Relaxed structures: F-43m InSb(110) on P21/c La2SiO5(010)

4 cells of InSb(110) on 2 of La2SiO5(010), with [1-10] along [100]; the film is strained by +2.1% and +0.3% in the plane and −0.9% along its normal. The learned potential PET-MAD placed the film on the substrate, for up to three pairs of terminations. DFT then relaxed up to 6 Å on each side of the interface, with the rest of the substrate held and the rest of the film rigid, and the same atoms of each slab alone.

The interface (40 In, 40 La, 100 O, 40 Sb and 20 Si atoms), relaxed in r2SCAN+rVV10:
240
Lattice="-2.962 8.7938 0 -14.0234 0 0 0 0 53.76" pbc="T T F"
O -14.304 3.738 6.611
O -7.292 3.738 6.611
O -14.206 1.078 7.398
O -7.194 1.078 7.398
O -12.997 7.808 7.407
O -5.986 7.808 7.407
La -15.125 8.633 7.455
La -8.114 8.633 7.455
La -13.105 5.48 7.658
La -6.093 5.48 7.658
Si -14.403 2.646 7.765
Si -7.391 2.646 7.765
O -15.271 6.298 7.843
O -8.259 6.298 7.843
O -10.758 5.423 8.195
O -3.746 5.423 8.195
O -8.732 2.623 8.764
O -1.72 2.623 8.764
O -13.217 3.132 8.823
O -6.206 3.132 8.823
Si -9.469 6.111 8.913
Si -2.457 6.111 8.913
La -8.865 0.142 9.09
La -1.853 0.142 9.09
O -11.228 0.94 9.212
O -4.216 0.94 9.212
O -9.674 7.703 9.325
O -2.663 7.703 9.325
La -10.927 3.392 9.604
La -3.915 3.392 9.604
O -9.116 5.214 10.213
O -2.104 5.214 10.213
O -12.694 5.254 10.249
O -5.683 5.254 10.249
La -14.498 3.397 10.97
La -7.487 3.397 10.97
O -7.677 0.999 11.132
O -0.666 0.999 11.132
O -13.076 7.767 11.107
O -6.064 7.767 11.107
La -12.448 0.075 11.155
La -5.437 0.075 11.155
Si -12.902 6.204 11.528
Si -5.89 6.204 11.528
O -12.306 2.571 11.583
O -5.294 2.571 11.583
O -9.832 3.191 11.847
O -2.82 3.191 11.847
O -14.154 5.59 12.387
O -7.142 5.59 12.387
O -11.675 6.218 12.637
O -4.664 6.218 12.637
Si -11.109 2.626 12.691
Si -4.097 2.626 12.691
La -11.579 8.693 13.041
La -4.567 8.693 13.041
O -10.912 1.05 13.1
O -3.9 1.05 13.1
O -16.326 7.8 13.055
O -9.314 7.8 13.055
La -9.478 5.372 13.261
La -2.466 5.372 13.261
O -14.853 3.582 14.001
O -11.347 3.582 13.962
O -7.841 3.582 14.001
O -4.335 3.582 13.962
La -12.984 5.372 14.702
La -5.972 5.372 14.702
O -7.406 1.05 14.863
O -0.394 1.05 14.863
O -12.82 7.8 14.909
O -5.808 7.8 14.909
La -15.085 8.693 14.922
La -8.073 8.693 14.922
Si -14.614 2.626 15.272
Si -7.603 2.626 15.272
O -15.181 6.218 15.326
O -8.17 6.218 15.326
O -10.648 5.59 15.576
O -3.637 5.59 15.576
O -13.349 3.204 16.138
O -6.337 3.204 16.138
O -8.816 2.575 16.388
O -1.804 2.575 16.388
Si -9.383 6.167 16.442
Si -2.371 6.167 16.442
La -8.912 0.101 16.792
La -1.9 0.101 16.792
O -11.177 0.994 16.805
O -4.165 0.994 16.805
O -16.591 7.744 16.851
O -9.579 7.744 16.851
La -11.013 3.422 17.012
La -4.002 3.422 17.012
O -9.144 5.212 17.713
O -2.132 5.212 17.713
O -12.65 5.212 17.752
O -5.638 5.212 17.752
La -14.519 3.422 18.453
La -7.508 3.422 18.453
O -13.085 7.744 18.614
O -6.074 7.744 18.614
La -12.418 0.101 18.673
La -5.406 0.101 18.673
O -7.671 0.994 18.659
O -0.659 0.994 18.659
Si -12.888 6.167 19.023
Si -5.877 6.167 19.023
O -12.322 2.575 19.077
O -5.31 2.575 19.077
O -9.843 3.204 19.327
O -2.831 3.204 19.327
O -14.141 5.515 19.903
O -7.115 5.486 19.916
O -11.68 6.234 20.128
Si -11.102 2.622 20.185
Si -4.09 2.63 20.181
O -4.685 6.26 20.154
O -10.931 1.049 20.591
O -3.926 1.048 20.554
O -9.308 7.849 20.577
O -16.351 7.868 20.596
La -11.586 8.725 20.603
La -9.504 5.439 20.747
La -4.585 8.764 20.655
La -2.506 5.438 20.787
O -11.302 3.625 21.421
O -4.285 3.667 21.397
O -1.299 3.634 22.175
La -13.049 5.404 22.184
La -6.021 5.387 22.233
O -8.342 3.657 22.349
O -7.495 1.103 22.409
O -12.775 7.736 22.437
La -5.143 0.039 22.521
O -5.691 7.663 22.521
La -15.094 8.771 22.516
O -14.374 1.128 22.569
O -15.211 6.375 22.847
O -8.193 6.38 22.773
O -10.697 5.707 22.961
O -3.647 5.712 23.071
Si -7.471 2.56 23.169
Si -14.488 2.666 23.187
O -3.376 1.272 23.308
O -5.953 3.054 23.379
O -13.054 3.367 23.486
O -10.647 1.205 23.696
Si -9.448 6.322 23.827
La -3.589 3.341 23.941
La -10.537 3.377 23.949
Si -2.359 6.195 23.982
O -9.698 7.862 24.219
La -11.882 8.708 24.362
La -4.836 8.787 24.371
O -1.273 2.431 24.622
O -16.613 7.704 24.593
O -8.156 2.25 24.657
O -2.123 5.015 25.044
O -9.265 5.331 25.082
Sb -5.809 4.919 26.247
In -14.652 3.908 26.34
Sb -13.471 6.537 26.314
Sb -4.654 0.224 26.37
Sb -12.308 2.266 26.489
In -6.752 2.274 26.481
In -15.666 8.261 26.654
In -8.23 6.236 26.768
In -3.056 0.75 28.649
Sb -8.409 1.28 28.615
Sb -3.657 7.866 28.647
In -10.774 2.829 28.716
Sb -2.203 3.459 28.663
In -4.466 5.15 28.708
In -12.19 7.304 28.693
Sb -9.976 5.558 28.815
Sb -4.566 0.155 30.982
In -6.865 1.818 30.981
Sb -12.318 2.353 30.982
In -14.617 4.017 30.981
Sb -6.047 4.552 30.982
In -8.346 6.215 30.981
Sb -13.799 6.75 30.982
In -16.098 8.414 30.981
In -2.989 0.719 33.269
Sb -8.442 1.254 33.27
In -10.741 2.918 33.269
Sb -2.171 3.453 33.27
In -4.47 5.116 33.269
Sb -9.923 5.651 33.27
In -12.222 7.315 33.269
Sb -3.652 7.849 33.27
Sb -4.566 0.155 35.558
In -6.865 1.818 35.557
Sb -12.318 2.353 35.558
In -14.617 4.017 35.557
Sb -6.047 4.552 35.558
In -8.346 6.215 35.557
Sb -13.799 6.75 35.558
In -16.098 8.414 35.557
In -2.989 0.719 37.845
Sb -8.442 1.254 37.846
In -10.741 2.918 37.845
Sb -2.171 3.453 37.846
In -4.47 5.116 37.845
Sb -9.923 5.651 37.846
In -12.222 7.315 37.845
Sb -3.652 7.849 37.846
Sb -4.566 0.155 40.134
In -6.865 1.818 40.133
Sb -12.318 2.353 40.134
In -14.617 4.017 40.133
Sb -6.047 4.552 40.134
In -8.346 6.215 40.133
Sb -13.799 6.75 40.134
In -16.098 8.414 40.133
In -2.989 0.719 42.421
Sb -8.442 1.254 42.422
In -10.741 2.918 42.421
Sb -2.171 3.453 42.422
In -4.47 5.116 42.421
Sb -9.923 5.651 42.422
In -12.222 7.315 42.421
Sb -3.652 7.849 42.422
Sb -4.607 0.132 44.684
Sb -12.359 2.331 44.684
Sb -6.088 4.529 44.684
Sb -13.84 6.728 44.684
In -6.905 1.798 44.763
In -14.657 3.996 44.763
In -8.386 6.194 44.763
In -16.138 8.393 44.763
In -2.537 0.865 46.418
In -10.289 3.063 46.418
In -4.018 5.262 46.418
In -11.77 7.46 46.418
Sb -8.258 1.301 47.228
Sb -1.987 3.5 47.228
Sb -9.739 5.698 47.228
Sb -3.468 7.897 47.228

The strained slab of F-43m InSb(110) alone (40 In and 40 Sb atoms), relaxed in r2SCAN+rVV10:
80
Lattice="-2.962 8.7938 0 -14.0234 0 0 0 0 34.56" pbc="T T F"
Sb -4.357 0.205 6.735
Sb -12.11 2.404 6.734
Sb -5.838 4.602 6.735
Sb -13.591 6.801 6.734
In -6.395 1.964 7.559
In -14.147 4.163 7.559
In -7.876 6.361 7.559
In -15.629 8.559 7.558
In -3.023 0.695 9.203
In -10.776 2.893 9.203
In -4.504 5.092 9.204
In -12.257 7.29 9.203
Sb -8.469 1.23 9.299
Sb -2.197 3.428 9.299
Sb -9.95 5.627 9.3
Sb -3.678 7.826 9.299
Sb -4.548 0.156 11.56
In -6.846 1.82 11.559
Sb -12.3 2.355 11.56
In -14.599 4.018 11.559
Sb -6.029 4.553 11.56
In -8.328 6.217 11.559
Sb -13.781 6.752 11.56
In -16.08 8.415 11.559
In -2.97 0.721 13.848
Sb -8.424 1.256 13.848
In -10.723 2.919 13.848
Sb -2.153 3.454 13.848
In -4.451 5.117 13.848
Sb -9.905 5.652 13.848
In -12.204 7.316 13.848
Sb -3.634 7.851 13.848
Sb -4.548 0.156 16.136
In -6.846 1.82 16.136
Sb -12.3 2.355 16.136
In -14.599 4.018 16.136
Sb -6.029 4.553 16.136
In -8.328 6.217 16.136
Sb -13.781 6.752 16.136
In -16.08 8.415 16.136
In -2.97 0.721 18.423
Sb -8.424 1.256 18.424
In -10.723 2.919 18.423
Sb -2.153 3.454 18.424
In -4.451 5.117 18.423
Sb -9.905 5.652 18.424
In -12.204 7.316 18.423
Sb -3.634 7.851 18.424
Sb -4.548 0.156 20.712
In -6.846 1.82 20.712
Sb -12.3 2.355 20.712
In -14.599 4.018 20.712
Sb -6.029 4.553 20.712
In -8.328 6.217 20.712
Sb -13.781 6.752 20.712
In -16.08 8.415 20.712
In -2.97 0.721 22.999
Sb -8.424 1.256 23
In -10.723 2.919 22.999
Sb -2.153 3.454 23
In -4.451 5.117 22.999
Sb -9.905 5.652 23
In -12.204 7.316 22.999
Sb -3.634 7.851 23
Sb -4.588 0.134 25.263
In -6.887 1.799 25.341
Sb -12.341 2.332 25.263
In -14.639 3.997 25.341
Sb -6.069 4.531 25.263
In -8.368 6.196 25.341
Sb -13.822 6.729 25.263
In -16.12 8.394 25.341
In -2.519 0.866 26.997
In -10.271 3.065 26.997
In -4 5.263 26.997
In -11.752 7.462 26.997
Sb -8.24 1.303 27.807
Sb -1.969 3.501 27.807
Sb -9.721 5.7 27.807
Sb -3.45 7.898 27.807
